Relaxed structures: AuCoS2

Films of AuCoS2 were cut with (10-10) or (11-20) faces. Each has the bulk's composition, and bare surfaces. Indices refer to the conventional cell of the ordered crystal (R-3m). The in-plane lattice was held at the bulk's, and all atoms relaxed.

The (10-10) surface of AuCoS2 (R-3m), 9.6 Å film, relaxed in r2SCAN (VASP):
40
Lattice="20.692 0 0 0 3.3565 0 0 0 21.6195" pbc="T T F"
S 11.601 0 6.425
Co 3.606 0 6.729
S 16.139 0 6.696
Au 13.833 0 6.827
S 9.191 1.678 7.216
S 4.606 1.678 7.405
Au 6.938 1.678 7.641
Co 17.177 1.678 7.669
Co 10.363 0 8.21
S 2.323 0 8.435
Au 0.027 0 8.539
S 18.42 0 8.474
S 11.466 1.678 9.243
Co 3.44 1.678 9.379
Au 13.795 1.678 9.356
S 16.108 1.678 9.535
S 9.213 0 10.182
S 4.591 0 10.322
Au 6.9 0 10.274
Co 17.248 0 10.45
Co 10.341 1.678 11.169
S 2.306 1.678 11.297
Au 20.689 1.678 11.345
S 18.376 1.678 11.438
S 11.481 0 12.085
Co 3.458 0 12.241
Au 13.795 0 12.264
S 16.124 0 12.377
Au 6.87 1.678 13.081
S 9.169 1.678 13.145
S 4.574 1.678 13.185
Co 17.226 1.678 13.409
Co 10.412 0 13.951
Au 20.651 0 13.979
S 2.291 0 14.214
S 18.398 0 14.404
Au 13.756 1.678 14.793
Co 3.291 1.678 14.891
S 11.451 1.678 14.923
S 15.989 1.678 15.194

The (10-10) surface of AuCoS2 (R-3m), 9.6 Å film, relaxed in PBEsol (Quantum ESPRESSO):
40
Lattice="20.5397 0 0 0 3.3127 0 0 0 21.6195" pbc="T T F"
S 11.485 0 6.52
Co 3.581 0 6.782
S 16.008 0 6.768
Au 13.713 0 6.969
S 9.124 1.656 7.322
S 4.589 1.656 7.438
Co 17.057 1.656 7.699
Au 6.894 1.656 7.86
Co 10.275 0 8.295
S 2.326 0 8.48
S 18.287 0 8.465
Au 0.038 0 8.711
S 11.356 1.656 9.305
Co 3.422 1.656 9.392
Au 13.682 1.656 9.409
S 15.992 1.656 9.532
S 9.166 0 10.242
S 4.539 0 10.333
Au 6.848 0 10.346
Co 17.111 0 10.398
Co 10.275 1.656 11.222
Au -0.002 1.656 11.273
S 2.307 1.656 11.287
S 18.22 1.656 11.377
S 11.394 0 12.088
Co 3.425 0 12.227
Au 13.704 0 12.21
S 16.03 0 12.314
Au 6.808 1.656 12.908
S 4.521 1.656 13.14
S 9.099 1.656 13.155
Co 17.111 1.656 13.325
Au 20.492 0 13.759
Co 10.329 0 13.921
S 2.258 0 14.182
S 18.262 0 14.297
Au 13.673 1.656 14.651
Co 3.265 1.656 14.837
S 11.379 1.656 14.851
S 15.902 1.656 15.1

The (11-20) surface of AuCoS2 (R-3m), 10.0 Å film, relaxed in r2SCAN (VASP):
24
Lattice="7.1644 -0.0177 0 -1.5586 5.6007 0 0 0 21.2941" pbc="T T F"
S 3.831 3.465 6.437
S 0.996 4.918 6.437
Co 3.193 1.391 6.688
Au -1.169 4.201 6.805
Au -0.39 1.4 8.112
Co 2.413 4.192 8.077
S 4.563 0.732 8.172
S 1.822 2.05 8.172
Co 3.193 1.391 9.824
S 3.766 3.567 9.803
Au -1.169 4.201 9.836
S 1.06 4.816 9.803
S 4.545 0.767 11.491
Au -0.39 1.4 11.458
S 1.84 2.016 11.491
Co 2.413 4.192 11.47
S 3.783 3.533 13.122
S 1.043 4.851 13.122
Co 3.193 1.391 13.217
Au -1.169 4.201 13.182
Au -0.39 1.4 14.49
Co 2.413 4.192 14.606
S 4.61 0.665 14.857
S 1.775 2.118 14.857

The (11-20) surface of AuCoS2 (R-3m), 10.0 Å film, relaxed in PBEsol (Quantum ESPRESSO):
24
Lattice="7.1087 -0.007 0 -1.5383 5.5278 0 0 0 21.2941" pbc="T T F"
S 3.812 3.424 6.503
S 0.989 4.86 6.503
Co 3.17 1.378 6.74
Au -1.154 4.146 6.955
Co 2.401 4.142 8.103
S 4.515 0.728 8.217
Au -0.385 1.382 8.245
S 1.825 2.029 8.217
Co 3.17 1.378 9.83
S 3.725 3.524 9.815
S 1.076 4.76 9.815
Au -1.154 4.146 9.881
Au -0.385 1.382 11.413
S 4.494 0.76 11.479
S 1.845 1.997 11.479
Co 2.401 4.142 11.464
Au -1.154 4.146 13.049
S 3.746 3.492 13.077
S 1.056 4.793 13.077
Co 3.17 1.378 13.191
Au -0.385 1.382 14.339
Co 2.401 4.142 14.555
S 4.581 0.661 14.791
S 1.758 2.096 14.791
